Relaxed point defects in CaCo2Si2 (P4/nmm)

Each is one defect in a periodic cell, named by the atoms that it adds and removes. Nearby atoms may have rearranged, and its site needn't be the most stable one. Unless it was free, the lattice is the bulk crystal's, which may come from another functional.

One Ca vacancy (Ca15Co32Si32), relaxed in r2SCAN:
79
Lattice="-7.774 -7.774 0 0 7.774 9.6588 -15.548 15.548 19.3176" pbc="T T T"
Ca -4.848 -0.983 2.435
Co -6.802 -2.954 3.588
Co -2.877 0.972 3.588
Si -6.802 -0.999 4.821
Si -4.831 0.972 4.821
Si -8.729 -2.997 4.869
Si -2.833 2.899 4.869
Co -8.766 -0.992 6.036
Co -4.838 2.936 6.036
Ca -6.802 0.972 7.221
Ca -2.915 4.859 7.233
Ca -10.694 0.972 7.251
Ca -6.802 4.864 7.251
Si -8.756 2.926 8.458
Si -4.848 2.926 8.458
Si -4.879 6.823 8.492
Si -0.982 6.792 8.458
Co -8.761 0.972 9.624
Co -6.802 2.93 9.624
Co -12.653 0.972 9.657
Co -10.694 2.922 9.654
Co -8.753 4.864 9.654
Co -4.852 4.864 9.654
Co -6.802 6.822 9.657
Co -2.92 6.795 9.654
Si -10.707 0.972 10.817
Si -10.689 4.859 10.844
Si -6.802 4.876 10.817
Si -14.576 0.972 10.864
Ca -8.747 2.916 12.029
Ca -16.531 2.926 12.094
Ca -12.622 2.926 12.094
Ca -8.757 6.791 12.094
Co -14.576 4.897 13.247
Co -10.728 8.746 13.247
Co -10.689 4.859 13.312
Co -6.802 8.746 13.268
Si -16.503 4.941 14.528
Si -12.649 4.941 14.528
Si -10.771 6.819 14.528
Si -14.576 6.857 14.453
Si -12.687 8.746 14.453
Si -8.773 8.746 14.48
Si -10.771 10.673 14.528
Si -6.802 10.716 14.48
Co -8.766 10.71 15.695
Co -16.416 6.906 15.786
Co -12.736 6.906 15.786
Co -12.736 10.586 15.786
Ca -18.458 8.746 16.91
Ca -14.576 12.628 16.91
Ca -10.689 12.633 16.892
Si -12.622 14.566 18.117
Si -16.499 10.669 18.151
Si -12.653 10.669 18.151
Si -8.725 14.597 18.151
Co -20.392 8.746 19.282
Co -16.5 8.746 19.316
Co -18.458 10.696 19.313
Co -14.576 10.669 19.316
Co -16.527 12.628 19.313
Co -12.626 12.628 19.313
Co -14.576 14.561 19.282
Co -10.684 14.569 19.313
Si -22.35 8.746 20.416
Si -18.446 8.746 20.476
Si -18.463 12.633 20.503
Si -14.576 12.615 20.476
Ca -20.406 10.69 21.688
Ca -16.521 14.575 21.688
Ca -12.632 14.575 21.688
Co -14.576 16.52 22.798
Co -18.463 12.633 22.971
Si -16.465 16.52 24.112
Si -14.576 18.409 24.112
Si -20.423 12.551 24.187
Si -18.381 14.593 24.187
Co -20.386 14.556 25.354
Co -16.416 18.36 25.445

One Co vacancy (Ca16Co31Si32), relaxed in r2SCAN:
79
Lattice="-7.774 -7.774 0 0 7.774 9.6588 -15.548 15.548 19.3176" pbc="T T T"
Ca -8.703 -4.902 2.427
Ca -4.859 -0.972 2.417
Co -6.802 -2.936 3.569
Co -2.894 0.972 3.569
Si -6.802 -0.985 4.803
Si -4.845 0.972 4.803
Si -8.728 -2.913 4.857
Si -2.918 2.897 4.857
Co -8.73 -0.956 6.066
Co -4.875 2.899 6.066
Ca -6.802 0.972 7.228
Ca -2.915 4.859 7.226
Ca -10.681 0.972 7.27
Ca -6.802 4.851 7.27
Si -8.765 2.935 8.466
Si -4.839 2.935 8.466
Si -4.847 6.79 8.486
Si -0.991 6.783 8.466
Co -8.776 0.972 9.617
Co -6.802 2.946 9.617
Co -12.626 0.972 9.653
Co -10.689 2.921 9.676
Co -8.752 4.858 9.676
Co -4.853 4.858 9.676
Co -6.802 6.796 9.653
Co -2.915 6.796 9.676
Si -14.576 0.972 10.82
Si -10.682 0.972 10.844
Si -6.802 4.852 10.844
Si -10.689 4.859 10.87
Ca -16.52 2.915 12.076
Ca -12.633 2.915 12.076
Ca -8.746 6.802 12.076
Co -14.576 4.88 13.228
Co -10.71 8.746 13.228
Co -6.802 8.746 13.23
Co -10.689 4.859 13.301
Si -16.502 4.856 14.516
Si -12.651 4.856 14.516
Si -14.576 6.738 14.509
Si -10.687 6.82 14.516
Si -12.569 8.746 14.509
Si -8.759 8.746 14.462
Si -10.687 10.671 14.516
Si -6.802 10.702 14.462
Co -16.474 6.848 15.715
Co -12.679 6.848 15.715
Co -12.679 10.643 15.715
Co -8.73 10.673 15.725
Ca -18.471 8.746 16.929
Ca -14.576 12.64 16.929
Ca -10.689 12.633 16.885
Ca -14.576 8.746 16.955
Si -16.532 10.701 18.145
Si -12.621 10.701 18.145
Si -12.613 14.557 18.125
Si -8.758 14.564 18.145
Co -20.376 8.746 19.275
Co -16.526 8.746 19.312
Co -18.464 10.695 19.335
Co -14.576 10.695 19.312
Co -16.526 12.633 19.335
Co -12.627 12.633 19.335
Co -14.576 14.546 19.275
Co -10.69 14.57 19.335
Si -22.35 8.746 20.267
Si -18.47 8.746 20.503
Si -18.463 12.633 20.529
Si -14.576 12.64 20.503
Ca -20.45 10.646 21.744
Ca -16.477 14.619 21.744
Ca -12.676 14.619 21.744
Co -18.463 12.633 22.96
Si -20.425 12.635 24.174
Si -18.466 14.594 24.174
Si -16.584 16.52 24.168
Si -14.576 18.527 24.168
Co -20.423 14.592 25.383
Co -16.474 18.417 25.373

One Si vacancy (Ca16Co32Si31, net moment 2.9 μB), relaxed in r2SCAN:
79
Lattice="-7.774 -7.774 0 0 7.774 9.6588 -15.548 15.548 19.3176" pbc="T T T"
Ca -8.702 -4.894 2.424
Co -6.796 -2.87 3.59
Co -2.905 0.972 3.57
Si -8.746 -2.915 4.829
Si -6.778 -0.948 4.829
Si -4.859 0.972 4.829
Si -2.939 2.891 4.829
Co -8.7 -0.965 6.069
Co -4.859 2.925 6.089
Ca -2.95 4.902 7.235
Ca -6.791 0.972 7.255
Si -8.741 2.921 8.475
Si -4.859 2.949 8.475
Si -4.859 6.835 8.513
Si -0.967 6.797 8.475
Co -12.633 0.972 9.689
Co -8.725 0.972 9.659
Co -10.681 2.911 9.66
Co -6.798 2.924 9.658
Co -8.746 4.859 9.659
Co -4.859 4.879 9.658
Co -6.811 6.807 9.66
Co -2.907 6.807 9.66
Si -14.61 0.972 10.842
Si -10.656 0.972 10.842
Si -10.684 4.854 10.843
Si -6.808 4.863 10.843
Ca -16.563 2.88 12.082
Ca -12.633 2.904 12.063
Ca -12.633 6.808 12.077
Ca -8.789 6.837 12.082
Ca -4.859 6.814 12.063
Co -14.57 4.813 13.249
Co -10.696 4.813 13.249
Co -6.812 8.746 13.228
Co -11.127 8.746 13.705
Si -16.52 4.859 14.488
Si -12.633 4.898 14.526
Si -14.668 6.71 14.488
Si -10.597 6.71 14.488
Si -8.785 8.746 14.451
Si -6.778 10.665 14.488
Si -10.597 10.781 14.488
Co -12.633 7.24 15.271
Co -12.633 10.251 15.271
Co -16.565 6.809 15.728
Co -8.7 10.683 15.728
Ca -18.475 8.746 16.913
Ca -14.571 8.746 16.9
Ca -10.695 8.746 16.9
Ca -14.541 12.589 16.894
Ca -10.724 12.589 16.894
Ca -6.767 12.676 16.894
Si -16.524 10.695 18.134
Si -12.633 14.543 18.134
Si -8.75 14.571 18.134
Si -12.633 10.656 18.172
Co -20.407 8.746 19.288
Co -16.54 8.746 19.318
Co -18.468 10.698 19.316
Co -14.585 10.685 19.319
Co -16.52 12.633 19.318
Co -12.633 12.612 19.317
Co -14.572 14.568 19.316
Co -10.694 14.568 19.316
Si -22.317 8.746 20.464
Si -18.496 8.746 20.464
Si -18.458 12.637 20.501
Si -14.582 12.628 20.501
Ca -20.407 10.684 21.736
Ca -16.476 14.611 21.741
Co -18.47 12.678 22.907
Co -14.138 16.52 23.364
Si -18.487 14.6 24.147
Si -16.48 16.52 24.109
Si -14.668 18.555 24.147
Si -20.407 12.593 24.185
Co -20.407 14.566 25.407
Co -16.565 18.457 25.387
